Relaxed surfaces of MoRu3 (P63/mmc)

Miller indices refer to the conventional cell with roughly a = 5.5 Å, c = 4.3 Å. A slab's termination, or an adsorbate's site, needn't be the most stable one. Unless it was free, the lattice is the bulk crystal's, which may come from another functional.

A (0001) slab with H added as an adsorbate (HMo4Ru12), relaxed in r2SCAN with the first 8 atoms held:
17
Lattice="5.4621 0 0 -2.731 4.7303 0 0 0 21.0677" pbc="T T F"
Ru 0 1.58 6.1
Ru -1.363 3.941 6.1
Ru 1.363 3.941 6.1
Mo 2.731 1.577 6.184
Mo 0 3.154 8.117
Ru 1.38 0.797 8.178
Ru 4.082 0.797 8.178
Ru 2.731 3.137 8.178
Ru 1.347 3.931 10.343
Ru -0.012 1.577 10.401
Ru -1.371 3.931 10.401
Mo 2.732 1.577 10.459
Mo 0.005 3.156 12.387
Ru 1.378 0.796 12.466
Ru 4.09 0.776 12.491
Ru 2.716 3.154 12.491
H 3.985 2.301 13.552

A (0001) slab with H added as an adsorbate (HMo4Ru12), relaxed in r2SCAN with the first 8 atoms held:
17
Lattice="5.4621 0 0 -2.731 4.7303 0 0 0 21.0677" pbc="T T F"
Ru 0 1.58 6.1
Ru -1.363 3.941 6.1
Ru 1.363 3.941 6.1
Mo 2.731 1.577 6.184
Mo 0 3.154 8.117
Ru 1.38 0.797 8.178
Ru 4.082 0.797 8.178
Ru 2.731 3.137 8.178
Ru 0 1.574 10.389
Mo 2.731 1.573 10.429
Ru -1.354 3.933 10.379
Ru 1.354 3.933 10.379
Mo 0 3.187 12.384
Ru 1.414 0.763 12.493
Ru 4.047 0.763 12.493
Ru 2.731 3.142 12.453
H -0.001 1.469 13.466

A (0001) slab with H added as an adsorbate (HMo4Ru12), relaxed in r2SCAN with the first 8 atoms held:
17
Lattice="5.4621 0 0 -2.731 4.7303 0 0 0 21.0677" pbc="T T F"
Ru 0 1.58 6.1
Ru -1.363 3.941 6.1
Ru 1.363 3.941 6.1
Mo 2.731 1.577 6.184
Mo 0 3.154 8.117
Ru 1.38 0.797 8.178
Ru 4.082 0.797 8.178
Ru 2.731 3.137 8.178
Ru 0 1.591 10.381
Mo 2.731 1.577 10.448
Ru -1.353 3.935 10.381
Ru 1.353 3.935 10.381
Mo 0 3.154 12.384
Ru 1.344 0.776 12.485
Ru 4.118 0.776 12.485
Ru 2.731 3.179 12.485
H 2.731 1.577 13.466

A (0001) slab with S added as an adsorbate (Mo4Ru12S), relaxed in r2SCAN with the first 8 atoms held:
17
Lattice="5.4621 0 0 -2.731 4.7303 0 0 0 21.0677" pbc="T T F"
Ru 0 1.58 6.1
Ru -1.363 3.941 6.1
Ru 1.363 3.941 6.1
Mo 2.731 1.577 6.184
Mo 0 3.154 8.117
Ru 1.38 0.797 8.178
Ru 4.082 0.797 8.178
Ru 2.731 3.137 8.178
Ru 0 1.588 10.379
Mo 2.731 1.577 10.42
Ru -1.356 3.936 10.379
Ru 1.355 3.936 10.379
Mo -0.001 3.153 12.395
Ru 1.291 0.745 12.505
Ru 4.17 0.745 12.505
Ru 2.73 3.239 12.505
S 2.73 1.576 14.089

A (0001) slab with S added as an adsorbate (Mo4Ru12S), relaxed in r2SCAN with the first 8 atoms held:
17
Lattice="5.4621 0 0 -2.731 4.7303 0 0 0 21.0677" pbc="T T F"
Ru 0 1.58 6.1
Ru -1.363 3.941 6.1
Ru 1.363 3.941 6.1
Mo 2.731 1.577 6.184
Mo 0 3.154 8.117
Ru 1.38 0.797 8.178
Ru 4.082 0.797 8.178
Ru 2.731 3.137 8.178
Ru -0.01 1.574 10.39
Mo 2.725 1.573 10.425
Ru -1.373 3.934 10.39
Ru 1.371 3.945 10.379
Ru 1.377 0.795 12.436
Mo -0.053 3.123 12.413
Ru 4.103 0.9 12.529
Ru 2.831 3.104 12.529
S 1.376 3.948 14.146
